Relaxed structures: P-3m1 Ta2C(01-11) on Pnma Ni2Si(100)

6 cells of Ta2C(01-11) on 4 of Ni2Si(100), with [1-101] along [010]; the film is strained by +3.3% and −4.2% in the plane and +0.0% along its normal. The learned potential PET-MAD placed the film on the substrate, for up to three pairs of terminations. DFT then relaxed up to 6 Å on each side of the interface, with the rest of the substrate held and the rest of the film rigid, and the same atoms of each slab alone.

The strained slab of P-3m1 Ta2C(01-11) alone (30 C and 60 Ta atoms), relaxed in r2SCAN+rVV10:
90
Lattice="-7.396 0 0 -3.698 -13.9923 0 0 0 23.04" pbc="T T F"
C -8.256 -13.957 6.683
C -6.407 -11.625 6.683
C -4.558 -9.293 6.683
C -2.709 -6.961 6.683
C -8.256 -4.629 6.683
C -6.407 -2.297 6.683
Ta -6.125 -13.736 6.771
Ta -4.276 -11.404 6.771
Ta -2.427 -9.072 6.771
Ta -7.974 -6.739 6.771
Ta -6.125 -4.407 6.771
Ta -4.276 -2.075 6.771
Ta -8.52 -11.853 7.01
Ta -6.671 -9.521 7.01
Ta -4.822 -7.189 7.01
Ta -2.973 -4.857 7.01
Ta -1.124 -2.525 7.01
Ta -6.671 -0.193 7.01
Ta -6.253 -11.731 9.027
Ta -4.404 -9.399 9.027
Ta -2.555 -7.067 9.027
Ta -8.102 -4.735 9.027
Ta -6.253 -2.403 9.027
Ta -4.404 -0.071 9.027
C -8.417 -11.924 9.162
C -6.568 -9.592 9.162
C -4.719 -7.26 9.162
C -2.87 -4.928 9.162
C -1.021 -2.596 9.162
C -6.568 -0.264 9.162
Ta -10.583 -12.111 9.332
Ta -8.734 -9.779 9.332
Ta -6.885 -7.447 9.332
Ta -5.036 -5.115 9.332
Ta -3.187 -2.783 9.332
Ta -1.338 -0.451 9.332
Ta -8.253 -12.05 11.345
Ta -6.404 -9.718 11.345
Ta -4.555 -7.386 11.345
Ta -2.706 -5.054 11.345
Ta -0.857 -2.721 11.345
Ta -6.404 -0.39 11.345
C -10.422 -12.238 11.521
C -8.573 -9.906 11.521
C -6.724 -7.574 11.521
C -4.875 -5.242 11.521
C -3.026 -2.91 11.521
C -1.177 -0.578 11.521
Ta -5.193 -12.427 11.699
Ta -3.344 -10.095 11.699
Ta -8.891 -7.763 11.699
Ta -7.042 -5.431 11.699
Ta -5.193 -3.099 11.699
Ta -3.344 -0.767 11.699
Ta -10.239 -12.391 13.723
Ta -8.389 -10.059 13.723
Ta -6.541 -7.727 13.723
Ta -4.692 -5.395 13.723
Ta -2.843 -3.062 13.723
Ta -0.994 -0.731 13.723
C -5.005 -12.573 13.897
C -3.156 -10.241 13.897
C -8.703 -7.909 13.897
C -6.854 -5.577 13.897
C -5.005 -3.245 13.897
C -3.156 -0.913 13.897
Ta -7.162 -12.765 13.989
Ta -5.313 -10.433 13.989
Ta -3.464 -8.1 13.989
Ta -1.615 -5.769 13.989
Ta -7.162 -3.436 13.989
Ta -5.313 -1.104 13.989
Ta -4.911 -12.625 16.022
Ta -3.062 -10.293 16.022
Ta -8.609 -7.961 16.022
Ta -6.76 -5.629 16.022
Ta -4.911 -3.297 16.022
Ta -3.062 -0.965 16.022
Ta -9.116 -13.078 16.255
C -7.021 -12.843 16.318
Ta -7.267 -10.746 16.255
C -5.172 -10.511 16.318
Ta -5.418 -8.414 16.255
C -3.323 -8.179 16.318
Ta -3.569 -6.081 16.255
C -8.87 -5.847 16.318
Ta -1.72 -3.749 16.255
C -7.021 -3.515 16.318
Ta -7.267 -1.417 16.255
C -5.172 -1.183 16.318

The interface (30 C, 80 Ni, 40 Si and 60 Ta atoms), relaxed in r2SCAN+rVV10:
210
Lattice="-7.396 0 0 -3.698 -13.9923 0 0 0 35.84" pbc="T T F"
Ni -6.471 -9.15 6.571
Ni -2.773 -9.15 6.571
Ni -6.471 -2.154 6.571
Ni -2.773 -2.154 6.571
Ni -10.168 -13.646 7.19
Ni -6.47 -13.646 7.19
Si -10.167 -11.365 7.224
Si -6.469 -11.365 7.224
Ni -6.47 -6.65 7.19
Ni -2.772 -6.65 7.19
Si -6.469 -4.369 7.224
Si -2.771 -4.369 7.224
Si -8.318 -7.919 7.276
Si -4.62 -7.919 7.276
Si -4.62 -0.923 7.276
Si -0.922 -0.923 7.276
Ni -8.319 -10.128 7.881
Ni -4.621 -10.128 7.881
Ni -4.621 -3.132 7.881
Ni -0.923 -3.132 7.881
Ni -8.319 -12.527 8.348
Ni -4.621 -12.527 8.348
Ni -8.319 -5.531 8.348
Ni -4.621 -5.531 8.348
Ni -6.469 -8.526 8.873
Ni -2.771 -8.526 8.873
Ni -6.469 -1.53 8.873
Ni -2.771 -1.53 8.873
Ni -10.169 -10.969 9.514
Ni -6.471 -10.969 9.514
Ni -6.471 -3.973 9.514
Ni -2.773 -3.973 9.514
Si -10.167 -13.26 9.551
Si -6.469 -13.26 9.551
Si -6.469 -6.264 9.551
Si -2.771 -6.264 9.551
Si -8.319 -9.738 10.114
Si -4.621 -9.738 10.114
Si -4.621 -2.742 10.114
Si -0.923 -2.742 10.114
Ni -8.319 -7.449 10.2
Ni -4.621 -7.449 10.2
Ni -4.621 -0.453 10.2
Ni -0.923 -0.453 10.2
Ni -8.322 -12.02 10.845
Ni -4.624 -12.02 10.845
Ni -8.322 -5.024 10.845
Ni -4.624 -5.024 10.845
Ni -6.472 -9.023 11.287
Ni -2.774 -9.023 11.287
Ni -6.472 -2.026 11.287
Ni -2.774 -2.026 11.287
Ni -10.169 -13.574 11.866
Ni -6.472 -13.574 11.866
Ni -6.472 -6.578 11.866
Ni -2.773 -6.578 11.866
Si -10.169 -11.293 12.053
Si -6.471 -11.293 12.053
Si -6.472 -4.297 12.053
Si -2.773 -4.297 12.053
Si -8.32 -7.795 12.456
Si -4.622 -7.795 12.456
Si -4.622 -0.798 12.456
Si -0.924 -0.798 12.456
Ni -8.32 -10.076 12.642
Ni -4.622 -10.076 12.642
Ni -4.622 -3.079 12.642
Ni -0.924 -3.079 12.642
Ni -4.632 -12.566 13.284
Ni -8.319 -12.542 13.303
Ni -8.312 -5.6 13.285
Ni -4.617 -5.597 13.283
Ni -6.47 -8.416 13.733
Ni -6.509 -1.396 13.717
Ni -2.748 -1.404 13.716
Ni -2.754 -8.42 13.765
Ni -10.156 -10.884 14.281
Ni -6.474 -10.887 14.294
Ni -6.468 -3.916 14.272
Ni -2.768 -3.916 14.258
Si -10.208 -13.141 14.57
Si -6.452 -13.123 14.587
Si -6.475 -6.206 14.608
Si -2.746 -6.199 14.604
Si -4.612 -2.705 14.894
Si -0.927 -2.683 14.889
Si -8.311 -9.758 15.029
Si -4.61 -9.723 15
Ni -4.622 -0.399 15.018
Ni -8.298 -7.478 15.227
Ni -4.606 -7.429 15.152
Ni -0.961 -0.45 15.259
Ni -8.322 -4.928 15.623
Ni -4.594 -4.917 15.628
Ni -4.595 -11.912 15.686
Ni -8.376 -11.954 15.792
Ni -6.414 -2.078 16.102
Ni -2.809 -2.094 16.139
Ni -6.452 -9.02 16.222
Ni -2.75 -9.114 16.346
Ni -10.213 -13.677 16.72
Ni -6.516 -13.603 16.757
Ni -2.651 -6.67 16.849
Ni -6.524 -6.622 16.889
Si -6.434 -4.314 16.882
Si -2.784 -4.359 16.997
Si -4.649 -1.017 17.163
Ni -0.901 -3.016 17.291
Si -4.591 -7.821 17.378
Ni -8.248 -10.206 17.591
Ni -4.684 -10.086 17.575
Si -8.202 -7.954 17.576
Ni -4.575 -3.195 17.613
Si -10.13 -11.392 17.706
Si -1.081 -0.852 17.686
Ni -4.569 -12.649 17.921
Si -6.511 -11.512 17.875
Ni -4.645 -5.573 17.961
Ni -8.315 -5.24 17.986
Ni -8.41 -12.986 18.086
Ta -2.626 -8.84 19.379
Ta -6.269 -4.149 19.594
Ta -6.244 -13.551 19.741
C -4.726 -9.06 19.713
Ta -4.416 -1.825 19.737
C -8.367 -4.449 19.811
Ta -10.509 -13.927 19.932
C -8.385 -13.688 19.904
C -6.532 -11.416 19.945
Ta -4.395 -11.175 19.901
Ta -6.837 -9.288 19.892
Ta -8.122 -6.636 19.909
Ta -3.112 -4.656 19.902
C -6.528 -2.047 19.879
Ta -4.971 -6.951 20.031
C -2.835 -6.79 19.962
Ta -1.25 -2.27 19.969
Ta -8.707 -11.516 20.084
Ta -4.543 -9.162 22.047
Ta -8.25 -13.825 22.077
Ta -6.409 -11.488 22.09
Ta -2.721 -6.855 22.087
Ta -8.254 -4.511 22.051
Ta -6.401 -2.178 22.058
C -8.568 -11.681 22.221
C -6.71 -9.356 22.162
C -4.867 -7.028 22.203
C -3.019 -4.696 22.154
C -1.161 -2.372 22.17
C -6.706 -0.039 22.163
Ta -8.896 -9.509 22.307
Ta -5.185 -4.877 22.322
Ta -3.322 -2.559 22.332
Ta -1.471 -0.221 22.338
Ta -3.32 -11.911 22.404
Ta -7.008 -7.242 22.392
Ta -8.4 -11.815 24.379
Ta -6.551 -9.483 24.379
Ta -4.702 -7.151 24.379
Ta -2.853 -4.819 24.379
Ta -1.004 -2.486 24.379
Ta -6.551 -0.154 24.379
C -3.173 -12.003 24.555
C -8.72 -9.671 24.555
C -6.871 -7.339 24.555
C -5.022 -5.007 24.555
C -3.173 -2.675 24.555
C -1.324 -0.343 24.555
Ta -5.34 -12.192 24.733
Ta -3.491 -9.86 24.733
Ta -9.038 -7.528 24.733
Ta -7.189 -5.196 24.733
Ta -5.34 -2.864 24.733
Ta -3.491 -0.532 24.733
Ta -10.386 -12.156 26.757
Ta -8.537 -9.824 26.757
Ta -6.688 -7.492 26.757
Ta -4.839 -5.159 26.757
Ta -2.99 -2.827 26.757
Ta -1.141 -0.495 26.757
C -5.152 -12.338 26.931
C -3.303 -10.006 26.931
C -8.85 -7.674 26.931
C -7.001 -5.342 26.931
C -5.152 -3.01 26.931
C -3.303 -0.678 26.931
Ta -7.309 -12.53 27.023
Ta -5.46 -10.197 27.023
Ta -3.611 -7.865 27.023
Ta -1.762 -5.533 27.023
Ta -7.309 -3.201 27.023
Ta -5.46 -0.869 27.023
Ta -5.058 -12.39 29.056
Ta -3.209 -10.058 29.056
Ta -8.756 -7.726 29.056
Ta -6.907 -5.394 29.056
Ta -5.058 -3.062 29.056
Ta -3.209 -0.73 29.056
Ta -9.263 -12.843 29.289
Ta -7.414 -10.511 29.289
Ta -5.565 -8.178 29.289
Ta -3.716 -5.846 29.289
Ta -1.867 -3.514 29.289
Ta -7.414 -1.182 29.289
C -7.168 -12.608 29.352
C -5.319 -10.276 29.352
C -3.47 -7.944 29.352
C -1.621 -5.612 29.352
C -7.168 -3.28 29.352
C -5.319 -0.947 29.352

The interface (30 C, 80 Ni, 40 Si and 60 Ta atoms), relaxed in r2SCAN+rVV10:
210
Lattice="-7.396 0 0 -3.698 -13.9923 0 0 0 35.84" pbc="T T F"
Ni -8.318 -12.27 6.604
Ni -4.62 -12.27 6.604
Ni -8.318 -5.274 6.604
Ni -4.62 -5.274 6.604
Ni -6.47 -9.008 6.889
Ni -2.772 -9.008 6.889
Ni -6.47 -2.012 6.889
Ni -2.772 -2.012 6.889
Si -10.168 -11.253 7.44
Si -6.47 -11.253 7.44
Si -6.47 -4.257 7.44
Si -2.772 -4.257 7.44
Si -8.319 -7.799 7.535
Si -4.621 -7.799 7.535
Si -4.62 -0.803 7.535
Si -0.922 -0.803 7.535
Ni -10.168 -13.556 7.653
Ni -6.47 -13.556 7.653
Ni -6.47 -6.56 7.653
Ni -2.772 -6.56 7.653
Ni -8.318 -10.075 8.144
Ni -4.62 -10.075 8.144
Ni -4.62 -3.079 8.144
Ni -0.922 -3.079 8.144
Ni -8.319 -12.491 8.921
Ni -4.621 -12.491 8.921
Ni -8.319 -5.495 8.921
Ni -4.621 -5.495 8.921
Ni -6.469 -8.481 9.245
Ni -2.771 -8.481 9.245
Ni -6.469 -1.485 9.245
Ni -2.771 -1.485 9.245
Ni -10.168 -10.952 9.806
Ni -6.471 -10.952 9.806
Ni -6.471 -3.956 9.806
Ni -2.772 -3.956 9.806
Si -10.168 -13.253 10.032
Si -6.47 -13.253 10.032
Si -6.47 -6.257 10.032
Si -2.772 -6.257 10.032
Si -8.319 -9.728 10.413
Si -4.621 -9.728 10.413
Si -4.621 -2.732 10.413
Si -0.923 -2.732 10.413
Ni -8.319 -7.45 10.666
Ni -4.621 -7.45 10.666
Ni -4.621 -0.454 10.666
Ni -0.923 -0.454 10.666
Ni -8.322 -11.964 11.289
Ni -4.624 -11.964 11.289
Ni -8.322 -4.968 11.289
Ni -4.624 -4.968 11.289
Ni -6.472 -9.049 11.675
Ni -2.773 -9.049 11.675
Ni -6.471 -2.053 11.675
Ni -2.773 -2.053 11.675
Ni -10.169 -13.574 12.305
Ni -6.472 -13.574 12.305
Ni -6.472 -6.578 12.305
Ni -2.773 -6.578 12.305
Si -10.169 -11.293 12.491
Si -6.471 -11.293 12.491
Si -6.472 -4.297 12.491
Si -2.773 -4.297 12.491
Si -8.319 -7.793 12.899
Si -4.614 -7.795 12.907
Si -4.626 -0.793 12.936
Si -0.931 -0.806 12.873
Ni -8.297 -10.076 13.039
Ni -4.613 -10.088 13.081
Ni -4.641 -3.068 13.129
Ni -0.946 -3.073 13.124
Ni -8.308 -5.565 13.711
Ni -4.715 -5.549 13.744
Ni -8.212 -12.561 13.762
Ni -4.626 -12.621 13.796
Ni -2.762 -8.5 14.11
Ni -6.477 -8.431 14.113
Ni -6.527 -1.436 14.153
Ni -2.728 -1.354 14.195
Ni -10.009 -10.949 14.643
Ni -6.324 -10.948 14.734
Si -2.813 -6.173 14.837
Ni -6.585 -3.941 14.772
Ni -2.904 -3.866 14.759
Si -10.122 -13.196 14.995
Si -6.565 -6.251 15.121
Si -6.403 -13.189 15.287
Si -8.118 -9.719 15.288
Si -4.514 -9.663 15.345
Ni -4.598 -7.428 15.444
Si -4.753 -2.737 15.434
Si -1.066 -2.632 15.391
Ni -8.421 -7.443 15.509
Ni -4.641 -0.437 15.5
Ni -0.886 -0.344 15.801
Ni -8.554 -4.894 16.118
Ni -8.138 -11.914 16.228
Ni -4.116 -11.76 16.297
Ni -4.937 -5.074 16.304
Ni -2.496 -9.36 16.515
Ni -6.423 -8.67 16.584
Ni -6.616 -2.056 16.573
Ni -3.048 -1.899 16.673
Si -6.08 -10.918 17.024
Ni -2.92 -6.606 17.083
Ni -9.762 -13.47 17.332
Si -3.029 -4.308 17.307
Ni -7.164 -6.407 17.462
Si -7.521 -13.95 17.616
Si -6.899 -4.234 17.592
Si -5.078 -6.968 17.728
Si -9.863 -11.25 17.796
Ni -4.359 -9.068 17.804
Ni -1.283 -2.941 17.832
Ni -5.495 -12.933 17.923
Si -8.77 -7.965 17.858
Ni -4.945 -3.21 17.882
Ni -7.893 -10.1 17.956
Si -0.343 -0.81 18.027
Ta -8.805 -5.641 19.449
Ta -5.173 -10.44 19.596
Ta -6.875 -8.024 19.639
Ta -5.141 -1.008 19.635
Ta -10.722 -12.705 19.766
C -5.467 -12.516 19.838
C -7.279 -10.137 19.834
C -9.036 -7.768 19.829
Ta -3.192 -3.332 19.763
C -5.322 -3.095 19.83
Ta -7.605 -12.259 19.864
Ta -3.764 -7.522 19.918
C -3.486 -5.416 19.865
Ta -5.646 -5.248 19.879
C -7.263 -0.831 19.916
Ta -2.096 -0.667 19.947
Ta -9.475 -9.905 19.987
Ta -7.47 -2.927 20.006
Ta -5.31 -12.389 22.014
Ta -7.128 -10.038 21.996
Ta -8.934 -7.685 21.985
Ta -3.386 -5.371 22.022
Ta -5.245 -3.047 22.029
Ta -7.129 -0.711 22.044
C -7.46 -12.18 22.082
C -9.282 -9.835 22.143
C -3.713 -7.507 22.122
C -5.565 -5.178 22.094
C -1.902 -0.518 22.137
C -7.415 -2.852 22.159
Ta -9.6 -11.979 22.309
Ta -4.073 -9.659 22.272
Ta -5.872 -7.316 22.281
Ta -7.736 -4.996 22.268
Ta -2.182 -2.66 22.335
Ta -4.066 -0.328 22.291
Ta -7.272 -12.055 24.323
Ta -9.121 -9.723 24.323
Ta -3.574 -7.391 24.323
Ta -5.423 -5.059 24.323
Ta -7.272 -2.727 24.323
Ta -1.725 -0.395 24.323
C -9.441 -11.867 24.499
C -3.894 -9.535 24.499
C -5.743 -7.203 24.499
C -7.592 -4.871 24.499
C -2.045 -2.539 24.499
C -3.894 -0.207 24.499
Ta -4.212 -11.677 24.677
Ta -6.061 -9.345 24.677
Ta -7.91 -7.013 24.677
Ta -2.363 -4.681 24.677
Ta -4.212 -2.349 24.677
Ta -6.061 -0.017 24.677
Ta -9.258 -11.714 26.701
Ta -3.711 -9.382 26.701
Ta -5.56 -7.05 26.701
Ta -7.409 -4.718 26.701
Ta -1.862 -2.386 26.701
Ta -3.711 -0.054 26.701
C -9.571 -13.863 26.875
C -4.024 -11.531 26.875
C -5.873 -9.199 26.875
C -7.722 -6.867 26.875
C -2.175 -4.535 26.875
C -4.024 -2.203 26.875
Ta -4.332 -13.672 26.967
Ta -6.181 -11.34 26.967
Ta -8.03 -9.008 26.967
Ta -2.483 -6.676 26.967
Ta -4.332 -4.344 26.967
Ta -6.181 -2.012 26.967
Ta -9.477 -13.812 29.001
Ta -3.93 -11.48 29.001
Ta -5.779 -9.148 29.001
Ta -7.628 -6.816 29.001
Ta -2.081 -4.484 29.001
Ta -3.93 -2.151 29.001
Ta -6.286 -13.359 29.233
Ta -8.135 -11.027 29.233
Ta -2.588 -8.695 29.233
Ta -4.437 -6.363 29.233
Ta -6.286 -4.031 29.233
Ta -0.739 -1.699 29.233
C -4.191 -13.594 29.297
C -6.04 -11.262 29.297
C -7.889 -8.93 29.297
C -2.342 -6.598 29.297
C -4.191 -4.266 29.297
C -6.04 -1.934 29.297
